Computed properties of Lu2SiS (R-3m)

This crystal was derived from Sc2SiS (R-3m; itself a constructed crystal) by replacing Sc by Lu.

Our DFT code relaxed the cell in r2SCAN, with our DFT code's soft PAW datasets, plane waves to 500 eV, Gaussian smearing of 0.1 eV. That geometry also served for LDA (GPAW). A copy was also relaxed with the hybrid HSE06 (our DFT code) and PBEsol (our DFT code).

Computing times, on virtual CPUs of a shared AMD EPYC server
Method | k-points | One run
r2SCAN (our DFT code) | 11×11×11 | 48 s on 1 CPU
r2SCAN (VASP) | 11×11×11 | not given
PBEsol (our DFT code) | 11×11×11 | 32 s on 1 CPU
LDA (GPAW) | 11×11×11 | not given
r2SCAN+SOC (our DFT code) | 11×11×11 | 58 s on 2 CPUs
HSE06 (our DFT code) | 9×9×9 | 31 s on 6 CPUs
One run is the wall time to compute the 4-atom cell from scratch, at fixed geometry with those k-points, plus any analysis of its bands, orbitals and charges, which differs between methods.

The formation energy's elemental references include the S8 molecule. The Fermi velocity is from interpolated bands, which at times puts it 10 to 20% too low. HSE06 tends to make a metal's bands too wide and its moments too large, so a GGA is often nearer to measurement. The density of states is a broadened average over interpolated bands, and can be 20% or more from the value at the Fermi level itself.

The crystal is trigonal, R-3m (No. 166, hexagonal axes), with a = 3.919 Å, c = 19.398 Å. Its sites are Si 3a (0, 0, 0); S 3b (0, 0, 1/2); Lu 6c (0, 0, 0.2517).

At 0 K, r2SCAN finds no imaginary vibration at the zone centre.

Formation energy (eV/atom): r2SCAN gives −1.488, HSE06 gives −1.433, PBEsol gives −1.349
Volume per atom (Å³): r2SCAN gives 21.50, HSE06 gives 21.88, PBEsol gives 20.52
Bulk modulus (GPa): HSE06 gives 73, PBEsol gives 81
Density of states at E_F (states/eV per atom): r2SCAN gives 0.23, HSE06 gives 0.17, PBEsol gives 0.32, LDA gives 0.29
Shear modulus (GPa): HSE06 gives 48, PBEsol gives 43
Debye temperature from elasticity (K): HSE06 gives 294, PBEsol gives 275
Highest phonon at Γ (cm⁻¹): r2SCAN gives 346, HSE06 gives 341, PBEsol gives 345
Mean Fermi velocity (10⁵ m/s): r2SCAN gives 5.3, HSE06 gives 6.1, PBEsol gives 4.5, LDA gives 4.6

It has no band gap in r2SCAN, and the states at the Fermi level are mainly Lu d and Si p. It has none in HSE06 either. The machine-learned potential SevenNet-0 has no result, as it relaxes the parent to another structure.